Relaxed structures: In0.25Ga0.75As0.625Sb0.375/GaP0.0625Sb0.9375 on GaP0.0625Sb0.9375(001)

Each layer is strained to the substrate's lattice, and an alloy is one quasirandom cell.

Bulk In0.25Ga0.75As0.625Sb0.375, strained in its (001) plane (10 As, 12 Ga, 4 In and 6 Sb atoms), relaxed in r2SCAN+rVV10:
32
Lattice="8.58 0 0 0 8.58 0 0 0 11.593" pbc="T T T"
Ga 0.036 4.175 0.591
Ga 4.24 4.177 0.57
Ga 0.144 0.102 0.72
In 4.144 0.099 0.717
Sb 6.432 4.244 2.021
Sb 6.523 0.032 2.15
Sb 2.128 4.256 2.187
As 2.052 0.035 2.319
Ga 2.105 2.079 3.729
Ga 2.104 6.505 3.689
In 6.463 6.388 3.78
In 6.462 2.185 3.85
As 4.151 2.216 5.13
As 4.158 6.368 5.117
As 0.131 2.131 5.234
As 0.124 6.45 5.223
Ga 0.143 4.278 6.507
Ga 4.133 4.281 6.494
Ga 0.057 0.016 6.603
In 4.257 0.012 6.584
Sb 6.444 4.28 7.889
As 2.06 0.024 8.042
As 6.535 0.034 7.978
As 2.129 4.267 7.954
Ga 2.115 6.413 9.232
Ga 6.48 6.531 9.317
Ga 6.475 2.075 9.434
Ga 2.119 2.164 9.37
As 4.256 2.185 10.698
Sb 4.258 6.388 10.722
As 0.05 2.115 10.807
Sb 0.051 6.453 10.831

Bulk GaP0.0625Sb0.9375, strained in its (001) plane (GaP0.0625Sb0.9375), relaxed in r2SCAN+rVV10:
{"group": "Pmm2", "cell": {"a": 8.58, "b": 8.58, "c": 12.132}, "sites": [["Ga", "2e", 0.2326, 0, 0.0725], ["Ga", "2e", 0.25, 0, 0.5622], ["Ga", "2f", 0.2474, 0.5, 0.5593], ["Ga", "2f", 0.2494, 0.5, 0.0624], ["Ga", "2g", 0, 0.233, 0.3026], ["Ga", "2g", 0, 0.2501, 0.8127], ["Ga", "2h", 0.5, 0.2471, 0.8157], ["Ga", "2h", 0.5, 0.2491, 0.3126], ["P", "1a", 0, 0, 0.1877], ["Sb", "1a", 0, 0, 0.6875], ["Sb", "1b", 0, 0.5, 0.1877], ["Sb", "1b", 0, 0.5, 0.6874], ["Sb", "1c", 0.5, 0, 0.187], ["Sb", "1c", 0.5, 0, 0.6875], ["Sb", "1d", 0.5, 0.5, 0.1876], ["Sb", "1d", 0.5, 0.5, 0.6876], ["Sb", "4i", 0.2469, 0.2471, 0.4342], ["Sb", "4i", 0.247, 0.2469, 0.9408]]}

A superlattice of the two layers (15 As, 41 Ga, 7 In, 2 P and 31 Sb atoms), relaxed in r2SCAN:
96
Lattice="8.58 0 0 0 8.58 0 0 0 35.5908" pbc="T T T"
Ga 0.093 4.296 0.555
Ga 4.179 4.295 0.584
Ga 0.149 8.574 0.775
In 4.158 8.571 0.784
Sb 6.441 4.302 1.958
Sb 2.114 4.299 2.237
Sb 6.535 8.572 2.202
As 2.056 8.573 2.367
Ga 2.102 2.079 3.734
In 6.467 2.224 3.799
In 6.468 6.36 3.833
Ga 2.102 6.503 3.77
As 4.165 2.224 5.119
As 0.119 2.14 5.23
As 4.165 6.362 5.169
As 0.119 6.446 5.281
Ga 0.141 4.268 6.537
Ga 4.138 4.268 6.52
Ga 0.049 0.031 6.624
In 4.262 0.027 6.602
Sb 6.445 4.271 7.916
As 6.536 0.041 8.007
As 2.131 4.257 7.974
As 2.059 0.032 8.064
Ga 2.114 6.407 9.249
Ga 6.482 6.529 9.334
Ga 2.118 2.171 9.4
Ga 6.476 2.076 9.462
As 4.26 2.189 10.719
Sb 4.262 6.381 10.738
As 0.047 2.13 10.837
Sb 0.048 6.439 10.858
Ga 4.259 4.174 12.188
Ga 0.159 0.104 12.309
In 4.136 0.098 12.313
Ga 0.014 4.172 12.252
Sb 6.53 0.04 13.709
Sb 6.41 4.233 13.716
Sb 2.151 4.251 13.799
As 2.049 0.04 13.915
Ga 2.12 2.077 15.34
Ga 2.118 6.507 15.271
In 6.438 6.455 15.394
In 6.437 2.11 15.499
As 4.133 6.484 16.747
As 0.146 2.122 16.838
As 4.127 2.096 16.808
As 0.138 6.458 16.779
Ga 4.193 4.302 18.027
Ga 0.081 4.302 18.072
Ga 0.181 8.569 18.183
Ga 4.098 8.568 18.181
Sb 6.419 4.298 19.479
Sb 6.429 8.57 19.516
P 2.142 8.569 19.611
Sb 2.15 4.299 19.652
Ga 2.145 1.986 20.991
Ga 6.428 2.147 21.022
Ga 6.428 6.43 21.039
Ga 2.145 6.594 21.007
Sb 0.002 2.121 22.543
Sb 4.283 2.119 22.548
Sb 0.002 6.457 22.555
Sb 4.282 6.459 22.56
Ga 4.302 0.002 24.104
Ga 8.567 0.002 24.104
Ga 0.011 4.286 24.072
Ga 4.277 4.286 24.071
Sb 2.148 0.002 25.617
Sb 6.432 0.001 25.633
Sb 2.145 4.287 25.614
Sb 6.433 4.287 25.632
Ga 2.15 2.148 27.146
Ga 2.15 6.431 27.142
Ga 6.43 2.12 27.182
Ga 6.43 6.458 27.178
Sb 0.019 2.116 28.688
Sb 4.271 2.126 28.708
Sb 0.019 6.463 28.685
Sb 4.271 6.451 28.705
Ga 4.303 4.289 30.206
Ga 8.57 4.29 30.152
Ga 0.14 8.579 30.285
Ga 4.15 8.579 30.29
P 2.143 0.001 31.654
Sb 6.437 0.001 31.704
Sb 2.122 4.289 31.661
Sb 6.465 4.289 31.738
Ga 2.133 1.995 33.037
Ga 2.131 6.584 33.031
Ga 6.462 2.12 33.261
Ga 6.461 6.461 33.255
Sb 4.22 2.161 34.641
Sb 4.22 6.415 34.629
Sb 0.088 2.076 34.717
Sb 0.087 6.504 34.708
